Relaxed surfaces of W2SSe3 (Cm)

Miller indices refer to the conventional cell with roughly a = 11.4 Å, b = 6.6 Å, c = 7.1 Å, beta = 105.5°. A slab's termination, or an adsorbate's site, needn't be the most stable one. Unless it was free, the lattice is the bulk crystal's, which may come from another functional.

A (001) slab (4 S, 12 Se and 8 W atoms), relaxed in r2SCAN with the first 8 atoms held:
24
Lattice="6.5585 0 0 -3.2793 5.6818 0 0 0 24.9959" pbc="T T F"
S 3.279 1.896 10.579
Se -1.64 4.742 10.745
Se 1.64 4.742 10.745
Se 0 1.895 10.782
Se 3.279 0.024 14.214
Se -1.641 2.867 14.252
Se 1.641 2.867 14.252
S 0 0.023 14.418
Se 3.279 1.898 7.37
Se -1.641 4.741 7.408
Se 1.641 4.741 7.408
S 0 1.897 7.574
W 1.64 0.971 9.076
W 4.919 0.971 9.076
W 0 3.773 9.08
W 3.279 3.773 9.075
W 0 1.899 15.924
W 3.279 1.899 15.919
W -1.639 4.778 15.92
W 1.639 4.778 15.92
S 3.279 0.022 17.423
Se 0 0.022 17.626
Se -1.64 2.868 17.589
Se 1.64 2.868 17.589

A (010) slab (8 S, 24 Se and 16 W atoms), relaxed in r2SCAN:
48
Lattice="7.0962 0 0 3.0008 10.9602 0 0 0 27.8576" pbc="T T F"
Se 3.218 7.757 6.993
Se 6.077 1.279 7.271
Se 2.052 0.033 7.702
W 2.92 10.011 7.915
Se 6.589 4.129 8.933
S 2.468 3.157 8.99
W 0.614 1.796 9.102
S 7.958 9.758 9.119
W 2.162 7.819 9.191
Se 7.264 6.884 10.44
Se 3.388 6.072 10.469
W 8.324 4.549 10.59
Se 5.784 1.453 10.691
W 9.775 10.063 10.697
Se 1.852 0.41 10.777
W 9.074 7.382 12.241
Se 2.687 3.266 12.254
S 6.685 4.111 12.268
S 3.926 8.771 12.281
W 0.546 1.902 12.364
Se 7.938 9.65 12.364
Se 3.39 6.021 13.835
W 1.281 4.623 13.884
Se 7.238 6.888 13.88
Se 1.889 0.54 14.022
Se 5.737 1.408 13.977
W 2.781 10.103 13.973
Se 6.438 4.17 15.494
W 2.046 7.382 15.494
W 7.573 1.902 15.617
S 2.425 3.291 15.577
Se 4.187 8.746 15.604
S 8.186 9.591 15.59
Se 3.352 5.89 17.081
W 8.274 4.583 17.16
Se 7.284 6.933 17.167
W 9.825 10.029 17.267
Se 1.887 0.591 17.389
Se 5.764 1.404 17.418
W 0.661 2.339 18.666
S 6.458 4.278 18.739
W 2.115 7.276 18.756
S 3.968 8.637 18.867
Se 8.089 9.609 18.924
W 1.419 4.531 19.943
Se 3.553 5.514 20.155
Se 7.577 6.759 20.586
Se 1.718 2.276 20.865

A (11-2) slab (8 S, 24 Se and 16 W atoms), relaxed in r2SCAN with the first 18 atoms held:
48
Lattice="6.5602 0 0 -1.6196 12.4701 0 0 0 26.9132" pbc="T T F"
S 1.646 9.464 11.578
Se 4.929 9.374 11.717
Se -0.014 3.503 12.014
Se 3.272 3.485 12.046
W 0.005 0.993 12.407
W 3.251 0.976 12.397
Se 0.008 11.727 13.308
Se 3.289 11.75 13.277
Se 1.632 5.86 13.605
S 4.908 5.766 13.743
W 1.613 3.353 13.952
W 4.926 3.367 13.966
S -0.013 1.743 14.696
Se 3.271 1.652 14.835
Se 3.268 8.251 15.132
Se -0.007 8.233 15.164
W -0.027 5.724 15.515
W 3.287 5.741 15.524
Se 1.665 4.842 6.664
S 4.934 5.463 7.19
Se 0.017 8.825 7.285
S 3.274 8.758 7.447
W 0.326 6.498 7.835
W 2.992 6.518 7.85
Se 4.931 11.19 8.927
Se 1.645 11.256 8.891
W 4.912 8.684 9.273
W 1.656 8.757 9.293
Se 0.029 6.945 10.19
Se 3.261 6.93 10.214
Se 4.912 1.111 10.488
S 1.625 1.017 10.627
W 0.027 11.089 10.846
W 3.269 11.076 10.833
Se 1.631 4.028 16.396
Se 4.909 4.004 16.425
S 1.634 10.568 16.752
Se 4.912 10.69 16.769
W 1.651 8.129 17.082
W 4.891 8.114 17.062
S 3.277 6.503 17.808
Se -0.016 6.417 17.947
W 0.137 10.394 18.558
W 3.126 10.409 18.559
Se 4.906 8.872 19.531
Se 1.643 8.736 19.633
Se 0.232 12.381 19.75
Se 3.026 12.391 19.758

A (11-2) slab (8 S, 24 Se and 16 W atoms), relaxed in r2SCAN with the first 18 atoms held:
48
Lattice="6.5602 0 0 -1.6196 12.4701 0 0 0 26.9132" pbc="T T F"
S 1.646 9.464 11.578
Se 4.929 9.374 11.717
Se -0.014 3.503 12.014
Se 3.272 3.485 12.046
W 0.005 0.993 12.407
W 3.251 0.976 12.397
Se 0.008 11.727 13.308
Se 3.289 11.75 13.277
Se 1.632 5.86 13.605
S 4.908 5.766 13.743
W 1.613 3.353 13.952
W 4.926 3.367 13.966
S -0.013 1.743 14.696
Se 3.271 1.652 14.835
Se 3.268 8.251 15.132
Se -0.007 8.233 15.164
W -0.027 5.724 15.515
W 3.287 5.741 15.524
Se 1.671 5.241 6.305
Se -0.001 8.828 7.285
S 3.292 8.762 7.456
S 4.939 5.113 7.64
W 0.263 6.51 7.841
W 3.057 6.532 7.859
Se 4.931 11.197 8.928
Se 1.644 11.251 8.892
W 1.655 8.749 9.283
W 4.918 8.683 9.281
Se 3.253 6.939 10.235
Se 0.042 6.952 10.211
Se 4.912 1.113 10.488
S 1.625 1.018 10.627
W 0.026 11.09 10.845
W 3.27 11.076 10.832
Se 1.63 4.028 16.397
Se 4.909 4.005 16.425
S 1.635 10.563 16.739
Se 4.913 10.701 16.78
W 1.652 8.117 17.075
W 4.891 8.116 17.062
S 3.28 6.501 17.81
Se -0.02 6.416 17.95
W 0.151 10.398 18.56
W 3.116 10.412 18.561
Se 4.908 8.888 19.535
Se 1.644 8.724 19.633
Se 0.125 12.358 19.741
Se 3.163 12.366 19.749

A (10-1) slab (8 S, 24 Se and 16 W atoms), relaxed in r2SCAN with the first 18 atoms held:
48
Lattice="6.5585 0 0 0 11.7004 0 0 0 27.4168" pbc="T T F"
W 0 11.122 11.478
W 3.279 11.125 11.481
S 0 1.824 11.601
Se 3.279 1.942 11.767
Se 3.279 7.041 12.322
S 0 7.159 12.487
W 1.639 8.789 13.165
W 4.919 8.789 13.165
Se 1.641 11.315 13.399
Se 4.918 11.315 13.399
Se 1.639 4.754 14.017
Se 4.92 4.754 14.017
W 0 6.517 14.805
W 3.279 6.514 14.801
S 3.279 8.917 14.925
Se 0 9.035 15.091
Se 0 2.433 15.646
S 3.279 2.551 15.811
Se 0 5.757 6.901
S 3.279 5.679 7.027
Se 1.648 2.283 7.301
Se 4.91 2.283 7.301
W 0 3.932 8.219
W 3.279 3.946 8.243
Se 0 11.648 9
S 3.279 0.064 9.164
W 1.641 1.693 9.843
W 4.918 1.693 9.843
Se 1.627 4.292 10.095
Se 4.932 4.292 10.095
Se 1.639 9.36 10.693
Se 4.92 9.36 10.693
W 1.642 4.18 16.492
W 4.916 4.18 16.492
Se 1.638 6.706 16.723
Se 4.92 6.706 16.723
Se 1.666 0.083 17.297
Se 4.892 0.083 17.297
W 0 1.878 18.122
W 3.279 1.939 18.123
S 0 4.28 18.251
Se 3.279 4.448 18.42
W 1.949 11.436 19.669
W 4.61 11.436 19.669
Se 1.641 2.091 20.115
Se 4.918 2.091 20.115
S 0 10.421 20.357
Se 3.279 9.78 20.858

A (10-1) slab (8 S, 24 Se and 16 W atoms), relaxed in r2SCAN with the first 18 atoms held:
48
Lattice="6.5585 0 0 0 11.7004 0 0 0 27.4168" pbc="T T F"
W 0 11.122 11.478
W 3.279 11.125 11.481
S 0 1.824 11.601
Se 3.279 1.942 11.767
Se 3.279 7.041 12.322
S 0 7.159 12.487
W 1.639 8.789 13.165
W 4.919 8.789 13.165
Se 1.641 11.315 13.399
Se 4.918 11.315 13.399
Se 1.639 4.754 14.017
Se 4.92 4.754 14.017
W 0 6.517 14.805
W 3.279 6.514 14.801
S 3.279 8.917 14.925
Se 0 9.035 15.091
Se 0 2.433 15.646
S 3.279 2.551 15.811
Se 0 5.757 6.903
S 3.279 5.679 7.028
Se 1.648 2.281 7.301
Se 4.91 2.281 7.301
W 0 3.933 8.218
W 3.279 3.947 8.24
Se 0 11.648 8.999
S 3.279 0.064 9.162
W 1.641 1.691 9.844
W 4.917 1.691 9.844
Se 1.627 4.29 10.096
Se 4.931 4.29 10.096
Se 1.639 9.36 10.693
Se 4.92 9.36 10.693
W 1.642 4.18 16.492
W 4.917 4.18 16.492
Se 1.638 6.707 16.723
Se 4.92 6.707 16.723
Se 1.676 0.09 17.285
Se 4.883 0.09 17.285
W 0 1.879 18.115
W 3.279 1.935 18.134
S 0 4.288 18.251
Se 3.279 4.446 18.42
W 1.892 11.456 19.669
W 4.666 11.456 19.669
S 0 10.069 19.944
Se 1.626 2.101 20.113
Se 4.933 2.101 20.113
Se 3.279 10.164 21.211
